Relaxed crystal structures

RbSbTe2 (C2/c), relaxed in r2SCAN+rVV10:
{"group": "C2/c", "cell": {"a": 9.563, "b": 10.647, "c": 7.754, "beta": 119.96}, "sites": [["Rb", "4e", 0, 0.656, 0.25], ["Sb", "4e", 0, 0.0801, 0.25], ["Te", "8f", 0.2158, 0.9207, 0.2127]]}

RbSbTe2 (P63/mmc), relaxed in r2SCAN+rVV10:
{"group": "P6_3/mmc", "cell": {"a": 4.461, "c": 17.094}, "sites": [["Rb", "2d", "1/3", "2/3", 0.75], ["Sb", "2a", 0, 0, 0], ["Te", "4f", "1/3", "2/3", 0.1002]]}
